Relaxed surfaces of Hf3N2 (R-3m)

Miller indices refer to the conventional cell with roughly a = 3.2 Å, c = 23.3 Å. A slab's termination, or an adsorbate's site, needn't be the most stable one. Unless it was free, the lattice is the bulk crystal's, which may come from another functional.

A (0001) slab (Hf3N2), relaxed in RPBE:
5
Lattice="3.2452 0 0 -1.6226 2.8104 0 0 0 20.304" pbc="T T F"
Hf 0 0 7.518
N 1.623 0.937 8.86
Hf 0 1.874 10.152
N 0 0 11.444
Hf 1.623 0.937 12.786

A (0001) slab with H added as an adsorbate (HHf9N6), relaxed in RPBE with the first 9 atoms held:
16
Lattice="0 5.6208 0 -4.8677 2.8104 0 0 0 20.304" pbc="T T F"
Hf 0 0 6.268
Hf -1.623 2.81 6.268
Hf -3.245 5.621 6.268
N -1.623 0.937 7.61
N -3.245 3.747 7.61
N 0 3.747 7.61
Hf -3.245 1.874 8.902
Hf 0 1.874 8.902
Hf -1.623 4.684 8.902
N 0 0 10.173
N -1.622 2.81 10.214
N -3.245 5.621 10.214
Hf -1.591 0.919 11.537
Hf -3.276 3.729 11.536
Hf -4.867 6.594 11.537
H -4.866 2.812 12.654

A (0001) slab with H added as an adsorbate (HHf9N6), relaxed in RPBE with the first 9 atoms held:
16
Lattice="0 5.6208 0 -4.8677 2.8104 0 0 0 20.304" pbc="T T F"
Hf 0 0 6.268
Hf -1.623 2.81 6.268
Hf -3.245 5.621 6.268
N -1.623 0.937 7.61
N -3.245 3.747 7.61
N 0 3.747 7.61
Hf -3.245 1.874 8.902
Hf 0 1.874 8.902
Hf -1.623 4.684 8.902
N -4.849 2.799 10.205
N -1.642 2.799 10.205
N -3.245 5.643 10.205
Hf -1.608 0.928 11.518
Hf -0.015 3.738 11.517
Hf -3.245 3.765 11.517
H -3.247 1.875 12.444
